Relaxed structures: P42/mnm TaO2(110) on P42/mnm Ti2N(210)

5 cells of TaO2(110) on 3 of Ti2N(210), with [1-1-2] along [001]; the film is strained by +0.5% and −0.2% in the plane and +0.1% along its normal. The learned potential PET-MAD placed the film on the substrate, for up to three pairs of terminations. DFT then relaxed up to 6 Å on each side of the interface, with the rest of the substrate held and the rest of the film rigid, and the same atoms of each slab alone.

The interface (36 N, 80 O, 40 Ta and 72 Ti atoms), relaxed in r2SCAN+rVV10:
228
Lattice="9.0707 0 0 0 11.031 0 0 0 40.32" pbc="T T F"
N 1.512 3.309 6.963
N 4.535 3.309 6.963
N 7.559 3.309 6.963
Ti 1.512 1.462 7.449
Ti 4.535 1.462 7.449
Ti 7.559 1.462 7.449
Ti 0.002 7.246 7.492
Ti 3.026 7.246 7.492
Ti 6.049 7.246 7.492
N -0.001 0.145 7.557
N 3.023 0.145 7.557
N 6.046 0.145 7.557
Ti 0 4.208 7.687
Ti 3.023 4.208 7.687
Ti 6.047 4.208 7.687
Ti 1.512 9.789 8.04
Ti 4.535 9.789 8.04
Ti 7.559 9.789 8.04
N 1.513 7.786 8.678
N 4.536 7.786 8.678
N 7.56 7.786 8.678
Ti 1.512 5.871 9.54
Ti 4.536 5.871 9.54
Ti 7.559 5.871 9.54
Ti 0 0.576 9.661
Ti 3.024 0.576 9.661
Ti 6.047 0.576 9.661
N 0 4.44 9.779
N 3.024 4.44 9.779
N 6.047 4.44 9.779
Ti 0 8.296 10.034
Ti 3.024 8.296 10.034
Ti 6.047 8.296 10.034
Ti 1.511 3.054 10.178
Ti 4.534 3.054 10.178
Ti 7.558 3.054 10.178
N 1.512 1.106 10.963
N 4.536 1.106 10.963
N 7.559 1.106 10.963
Ti 1.512 10.184 11.646
Ti 4.536 10.184 11.646
Ti 7.559 10.184 11.646
Ti -0.001 5.006 11.797
Ti 3.023 5.006 11.797
Ti 6.046 5.006 11.797
N 0 8.825 12.023
N 3.024 8.825 12.023
N 6.047 8.825 12.023
Ti 0 1.552 12.266
Ti 3.024 1.552 12.266
Ti 6.047 1.552 12.266
Ti 1.512 7.479 12.471
Ti 4.535 7.479 12.471
Ti 7.559 7.479 12.471
N 1.512 5.516 13.126
N 4.535 5.516 13.126
N 7.559 5.516 13.126
Ti 1.512 3.552 13.78
Ti 4.535 3.552 13.78
Ti 7.559 3.552 13.78
Ti 3.026 9.383 14.023
Ti 6.043 9.41 14.018
Ti 9.066 9.408 13.999
N 0.005 2.209 14.246
N 3.027 2.2 14.216
N 6.049 2.201 14.229
Ti 0.002 5.999 14.448
Ti 3.015 6.006 14.477
Ti 6.038 6.005 14.454
Ti 1.515 0.822 14.586
Ti 4.539 0.822 14.575
Ti 7.567 0.837 14.617
N 1.505 9.868 15.308
N 4.553 9.899 15.314
N 7.546 9.897 15.329
Ti 1.519 7.918 16.14
Ti 7.53 7.924 16.079
Ti 3.018 2.711 16.214
Ti 6.081 2.713 16.242
Ti 4.489 7.95 16.206
Ti 0.025 2.726 16.296
N 9.061 6.561 16.408
N 3.004 6.559 16.548
N 6.013 6.578 16.464
Ti 3.038 10.469 16.537
Ti 0.01 10.433 16.556
Ti 6.05 10.495 16.619
Ti 1.501 5.158 16.795
Ti 4.528 5.188 16.779
Ti 7.548 5.192 16.777
N 4.564 3.228 17.483
N 1.493 3.197 17.68
N 7.62 3.281 17.663
Ti 7.661 1.302 18.369
Ti 8.961 6.994 18.415
N 3.176 10.994 18.367
Ti 1.563 1.161 18.53
Ti 4.633 1.335 18.452
Ti 6.055 7.022 18.548
N 9.024 10.772 18.457
Ti 2.848 6.886 18.709
Ti 7.522 9.505 18.738
Ti 3.088 3.665 18.759
Ti 6.057 3.836 18.793
Ti 4.482 9.515 18.754
N 6.104 10.952 18.834
Ti 0.102 4.128 19.128
Ti 1.223 9.261 19.187
O 3.111 8.633 19.843
O 8.975 2.042 19.882
O 7.143 4.298 20.346
O 5.592 6.484 20.329
O 1.641 10.962 20.262
O 2.922 6.432 21.003
Ta 0.761 6.503 21.043
Ta 6.015 10.766 20.968
Ta 4.209 2.272 21.105
O 0.472 4.391 21.229
Ta 8.043 8.648 21.218
O 1.015 8.663 21.289
Ta 2.501 4.48 21.382
Ta 4.516 7.915 21.353
O 6.265 1.754 21.507
Ta 7.87 2.837 21.516
Ta 2.817 9.908 21.535
O 8.108 10.74 21.465
Ta 0.693 1.012 21.622
O 4.125 0.3 21.746
O 2.22 2.259 21.657
O 4.757 4.152 21.692
O 7.841 6.654 21.752
Ta 6.255 5.437 21.958
O 6.12 8.976 21.957
O 5.112 6.703 22.902
O 7.322 4.103 22.956
O 3.473 8.688 22.97
O 1.657 10.811 22.995
O 8.788 2.072 23.085
O 2.619 4.309 23.41
O 0.92 6.566 23.392
O 4.441 2.135 23.707
O 8.196 8.785 23.665
O 6.28 10.956 23.793
Ta 3.442 3.374 24.941
Ta 7.11 4.457 24.911
Ta 1.698 5.402 24.931
Ta 5.441 6.44 24.886
Ta 0.114 7.523 24.887
Ta 5.385 1.128 24.979
Ta 0.003 2.035 25.006
O 2.057 1.958 25.012
O 0.139 4.155 24.98
O 7.521 6.481 24.995
O 3.292 6.697 25.043
O 5.602 8.562 25.037
Ta 3.607 8.681 24.955
O 1.573 8.901 25.047
Ta 7.209 9.752 24.965
O 3.78 10.71 24.988
Ta 1.683 11.003 24.953
O 8.695 0.042 25.105
O 6.941 2.319 25.059
O 5.084 4.396 25.059
O 4.449 2.123 26.462
O 2.635 4.329 26.462
O 0.821 6.535 26.462
O 8.077 8.742 26.462
O 6.263 10.948 26.462
O 8.988 2.125 26.959
O 7.173 4.331 26.959
O 5.359 6.537 26.959
O 3.545 8.744 26.959
O 1.731 10.95 26.959
Ta 0.817 1.016 28.406
Ta 8.073 3.223 28.406
Ta 6.259 5.429 28.406
Ta 4.445 7.635 28.406
Ta 2.631 9.841 28.406
O 6.518 1.973 28.541
Ta 4.444 2.121 28.484
O 4.703 4.179 28.541
Ta 2.63 4.327 28.484
O 2.889 6.385 28.541
Ta 0.816 6.533 28.484
O 1.075 8.591 28.541
Ta 8.073 8.739 28.484
O 8.332 10.798 28.541
Ta 6.258 10.946 28.484
O 4.186 0.062 28.558
O 2.372 2.268 28.558
O 0.558 4.474 28.558
O 7.815 6.68 28.558
O 6 8.887 28.558
O 8.972 2.115 29.947
O 7.158 4.322 29.947
O 5.344 6.528 29.947
O 3.53 8.734 29.947
O 1.716 10.94 29.947
O 4.462 2.128 30.626
O 2.648 4.334 30.626
O 0.834 6.54 30.626
O 8.09 8.746 30.626
O 6.276 10.953 30.626
Ta 9.008 2.128 31.794
Ta 7.194 4.334 31.794
Ta 5.379 6.54 31.794
Ta 3.565 8.746 31.794
Ta 1.751 10.952 31.794
Ta 5.379 1.036 32.114
Ta 3.565 3.242 32.114
Ta 1.751 5.449 32.114
Ta 9.007 7.655 32.114
Ta 7.193 9.861 32.114
O 8.818 0.134 32.248
O 1.937 1.92 32.238
O 7.004 2.34 32.248
O 0.123 4.126 32.238
O 5.19 4.546 32.248
O 7.379 6.332 32.238
O 3.376 6.753 32.248
O 5.565 8.538 32.238
O 1.562 8.959 32.248
O 3.751 10.744 32.238
O 4.462 2.13 33.365
O 2.648 4.336 33.365
O 0.834 6.542 33.365
O 8.091 8.748 33.365
O 6.277 10.954 33.365

The strained slab of P42/mnm TaO2(110) alone (80 O and 40 Ta atoms), relaxed in r2SCAN+rVV10:
120
Lattice="9.0707 0 0 0 11.031 0 0 0 26.88" pbc="T T F"
O 8.983 2.158 6.83
O 7.178 4.386 6.797
O 5.374 6.617 6.83
O 3.556 8.812 6.862
O 1.729 10.99 6.86
O 2.467 2.368 7.917
O 4.7 4.194 7.948
O 0.583 4.579 7.948
O 2.817 6.406 7.917
O 6.428 1.974 8.03
Ta 8.031 3.24 8.035
Ta 6.324 5.532 8.032
O 7.926 6.798 8.03
O 4.262 0.205 8.059
Ta 0.856 1.105 8.1
Ta 4.431 7.667 8.104
O 1.026 8.569 8.061
Ta 2.642 9.901 8.088
O 5.951 8.899 8.173
O 8.403 10.906 8.168
Ta 2.642 4.387 8.285
Ta 8.01 8.905 8.28
Ta 6.346 10.898 8.284
Ta 4.414 2.249 8.423
Ta 0.871 6.524 8.423
O 9.011 2.263 9.532
O 7.177 4.386 9.506
O 5.343 6.507 9.533
O 1.779 0.002 9.563
O 3.505 8.77 9.564
O 2.643 4.387 10.168
O 8.072 8.814 10.177
O 6.284 10.995 10.182
O 4.449 2.159 10.274
O 0.839 6.613 10.275
O 8.766 0.21 11.633
O 1.902 2.006 11.64
O 6.894 2.327 11.609
O 0.224 4.276 11.631
Ta 7.18 4.386 11.639
O 5.064 4.497 11.632
O 7.463 6.445 11.605
O 3.386 6.767 11.641
O 5.59 8.563 11.631
O 1.468 8.891 11.623
O 3.818 10.913 11.622
Ta 8.918 2.286 11.673
Ta 3.445 3.309 11.736
Ta 1.843 5.464 11.738
Ta 5.439 6.488 11.673
Ta 3.498 8.884 11.675
Ta 7.181 9.9 11.69
Ta 1.788 10.921 11.675
Ta 5.441 1 11.756
Ta 8.914 7.776 11.752
O 4.456 2.179 13.203
O 2.642 4.385 13.203
O 0.828 6.591 13.203
O 8.084 8.797 13.203
O 6.27 11.004 13.203
O 8.995 2.181 13.7
O 7.18 4.387 13.7
O 5.366 6.593 13.7
O 3.552 8.8 13.7
O 1.738 11.006 13.7
Ta 0.824 1.072 15.147
Ta 8.081 3.279 15.147
Ta 6.266 5.485 15.147
Ta 4.452 7.691 15.147
Ta 2.638 9.897 15.147
Ta 4.451 2.177 15.225
Ta 2.637 4.383 15.225
Ta 0.823 6.589 15.225
Ta 8.08 8.795 15.225
Ta 6.266 11.002 15.225
O 4.193 0.118 15.299
O 6.525 2.029 15.282
O 2.379 2.324 15.299
O 4.71 4.235 15.282
O 0.565 4.53 15.299
O 2.896 6.441 15.282
O 7.822 6.736 15.299
O 1.082 8.647 15.282
O 6.008 8.943 15.299
O 8.339 10.854 15.282
O 8.979 2.171 16.688
O 7.165 4.378 16.688
O 5.351 6.584 16.688
O 3.537 8.79 16.688
O 1.723 10.996 16.688
O 4.469 2.184 17.367
O 2.655 4.39 17.367
O 0.841 6.596 17.367
O 8.097 8.802 17.367
O 6.283 11.009 17.367
Ta 9.015 2.183 18.535
Ta 7.201 4.39 18.535
Ta 5.386 6.596 18.535
Ta 3.572 8.802 18.535
Ta 1.758 11.008 18.535
Ta 5.386 1.092 18.855
Ta 3.572 3.298 18.855
Ta 1.758 5.505 18.855
Ta 9.014 7.711 18.855
Ta 7.2 9.917 18.855
O 8.825 0.19 18.989
O 1.944 1.976 18.979
O 7.011 2.396 18.989
O 0.13 4.182 18.979
O 5.197 4.602 18.989
O 7.386 6.388 18.979
O 3.383 6.808 18.989
O 5.572 8.594 18.979
O 1.569 9.015 18.989
O 3.758 10.8 18.979
O 4.47 2.186 20.106
O 2.655 4.392 20.106
O 0.841 6.598 20.106
O 8.098 8.804 20.106
O 6.284 11.01 20.106

The interface (36 N, 80 O, 40 Ta and 72 Ti atoms), relaxed in r2SCAN+rVV10:
228
Lattice="9.0707 0 0 0 11.031 0 0 0 40.32" pbc="T T F"
Ti 0.002 2.795 7.252
Ti 3.026 2.795 7.252
Ti 6.049 2.795 7.252
N 3.02 6.832 7.327
N 6.044 6.832 7.327
N 9.067 6.832 7.327
Ti 1.512 8.176 7.262
Ti 4.535 8.176 7.262
Ti 7.559 8.176 7.262
Ti 3.023 10.81 7.561
Ti 6.046 10.81 7.561
Ti 9.07 10.81 7.561
Ti 1.51 5.409 7.791
Ti 4.534 5.409 7.791
Ti 7.558 5.409 7.791
N 1.513 3.372 8.427
N 4.536 3.372 8.427
N 7.56 3.372 8.427
Ti 1.513 1.441 9.291
Ti 4.536 1.441 9.291
Ti 7.56 1.441 9.291
Ti 3.022 7.179 9.437
Ti 6.046 7.179 9.437
Ti 9.069 7.179 9.437
N 0 0.028 9.597
N 3.023 0.028 9.597
N 6.047 0.028 9.597
Ti 0 3.896 9.784
Ti 3.023 3.896 9.784
Ti 6.047 3.896 9.784
Ti 1.512 9.665 9.893
Ti 4.536 9.665 9.893
Ti 7.559 9.665 9.893
N 1.512 7.725 10.732
N 4.535 7.725 10.732
N 7.559 7.725 10.732
Ti 1.511 5.768 11.413
Ti 4.535 5.768 11.413
Ti 7.559 5.768 11.413
Ti 0 0.595 11.578
Ti 3.023 0.595 11.578
Ti 6.047 0.595 11.578
N -0.001 4.404 11.794
N 3.023 4.404 11.794
N 6.046 4.404 11.794
Ti 0 8.17 12.033
Ti 3.024 8.17 12.033
Ti 6.047 8.17 12.033
Ti 1.512 3.066 12.239
Ti 4.535 3.066 12.239
Ti 7.559 3.066 12.239
N 1.512 1.103 12.893
N 4.535 1.103 12.893
N 7.559 1.103 12.893
Ti 1.512 10.171 13.548
Ti 4.535 10.171 13.548
Ti 7.559 10.171 13.548
Ti 0 5.067 13.753
Ti 3.024 5.067 13.753
Ti 6.047 5.067 13.753
N 3.024 8.838 13.993
N 6.052 8.827 13.975
N 9.069 8.83 13.988
Ti 3.018 1.605 14.193
Ti 6.051 1.612 14.212
Ti 9.062 1.611 14.234
Ti 4.534 7.459 14.327
Ti 7.564 7.452 14.336
Ti 1.515 7.465 14.357
N 1.494 5.523 15.096
N 4.534 5.498 15.073
N 7.587 5.499 15.1
Ti 1.474 3.56 15.857
Ti 4.577 3.577 16.046
Ti 0.022 9.313 15.992
Ti 3.03 9.344 16.023
Ti 6.032 9.304 15.979
N 3.036 2.161 16.125
Ti 7.516 3.591 16.217
N 6.038 2.112 16.274
N 9.031 2.175 16.281
Ti 3.023 6.093 16.325
Ti 6.074 6.118 16.305
Ti 4.532 0.713 16.444
Ti 0 6.097 16.422
Ti 7.56 0.735 16.483
Ti 1.5 0.773 16.515
N 7.562 9.824 17.244
N 4.513 9.822 17.367
N 1.56 9.904 17.382
Ti 2.895 2.591 18.101
N 4.532 3.478 18.178
N 2.997 6.439 18.246
N 6.121 6.623 18.206
Ti 1.555 8.004 18.224
Ti 4.527 7.941 18.316
Ti 7.62 7.973 18.273
Ti 0.082 2.474 18.431
N 7.417 3.326 18.396
Ti 6.071 10.323 18.52
Ti 9.046 10.408 18.521
Ti 5.809 2.077 18.6
N 0.062 6.561 18.624
Ti 1.546 5.189 18.651
Ti 7.557 5.248 18.711
Ti 4.646 5.297 18.709
Ti 3.208 10.737 18.769
N 1.805 3.293 19.535
O 2.907 8.801 19.534
O 6.086 4.741 20.116
O 8.329 2.012 20.231
O 4.532 6.648 20.207
O 0.512 11.02 20.201
O 5.543 2.083 20.84
O 1.855 6.116 20.815
O 3.075 0.011 20.917
Ta 7.145 3.32 20.928
O 8.704 4.734 20.871
Ta 8.987 6.909 20.906
Ta 5.152 0.017 21.046
Ta 6.866 8.902 20.996
Ta 3.29 2.192 21.063
Ta 3.2 7.676 21.234
Ta 1.496 9.593 21.174
Ta 1.685 4.171 21.398
O 3.714 4.243 21.356
O 4.864 8.962 21.435
O 6.838 6.868 21.56
O 8.803 8.767 21.619
O 7.184 10.864 21.626
O 1.332 2.157 21.802
Ta 5.351 5.675 21.814
Ta 8.823 0.937 21.865
O 6.326 4.208 22.613
O 7.788 2.386 22.651
O 3.958 6.668 22.778
O 2.446 8.74 22.755
O 0.93 10.714 22.772
O 3.567 2.096 23.11
O 9.03 6.609 23.084
O 1.657 4.377 23.337
O 5.194 10.931 23.309
O 6.958 8.768 23.372
Ta 8.033 2.079 24.628
Ta 6.107 4.469 24.613
Ta 0.643 0.079 24.677
Ta 4.369 1.131 24.705
O 5.941 2.333 24.75
Ta 2.628 3.128 24.689
O 8.216 4.215 24.707
Ta 0.648 5.521 24.698
Ta 4.447 6.451 24.689
Ta 8.101 7.624 24.656
Ta 2.506 8.805 24.711
Ta 6.112 9.849 24.69
O 7.626 0.05 24.816
O 0.967 2.141 24.821
O 4.013 4.493 24.774
O 6.525 6.493 24.824
O 2.284 6.793 24.827
O 4.502 8.584 24.782
O 0.502 8.988 24.832
O 2.799 10.784 24.801
O 3.445 2.154 26.216
O 1.631 4.36 26.216
O 8.888 6.566 26.216
O 7.074 8.773 26.216
O 5.259 10.979 26.216
O 7.984 2.156 26.713
O 6.17 4.362 26.713
O 4.356 6.568 26.713
O 2.541 8.775 26.713
O 0.727 10.981 26.713
Ta 8.884 1.047 28.16
Ta 3.441 2.152 28.238
Ta 7.07 3.254 28.16
Ta 1.626 4.358 28.238
Ta 5.256 5.46 28.16
Ta 8.883 6.564 28.238
Ta 3.442 7.666 28.16
Ta 7.069 8.77 28.238
Ta 1.627 9.872 28.16
Ta 5.255 10.977 28.238
O 3.183 0.093 28.312
O 5.514 2.004 28.295
O 1.369 2.299 28.312
O 3.7 4.21 28.295
O 8.625 4.505 28.312
O 1.886 6.416 28.295
O 6.811 6.711 28.312
O 0.071 8.623 28.295
O 4.997 8.918 28.312
O 7.328 10.829 28.295
O 7.968 2.146 29.701
O 6.154 4.353 29.701
O 4.34 6.559 29.701
O 2.526 8.765 29.701
O 0.712 10.971 29.701
O 3.458 2.159 30.38
O 1.644 4.365 30.38
O 8.901 6.571 30.38
O 7.086 8.777 30.38
O 5.272 10.984 30.38
Ta 8.004 2.159 31.548
Ta 6.19 4.365 31.548
Ta 4.376 6.571 31.548
Ta 2.562 8.777 31.548
Ta 0.747 10.983 31.548
Ta 4.375 1.067 31.868
Ta 2.561 3.273 31.868
Ta 0.747 5.48 31.868
Ta 8.004 7.686 31.868
Ta 6.19 9.892 31.868
O 7.815 0.165 32.002
O 0.933 1.951 31.992
O 6 2.371 32.002
O 8.19 4.157 31.992
O 4.186 4.577 32.002
O 6.375 6.363 31.992
O 2.372 6.784 32.002
O 4.561 8.569 31.992
O 0.558 8.99 32.002
O 2.747 10.775 31.992
O 3.459 2.161 33.12
O 1.645 4.367 33.12
O 8.901 6.573 33.12
O 7.087 8.779 33.12
O 5.273 10.985 33.12
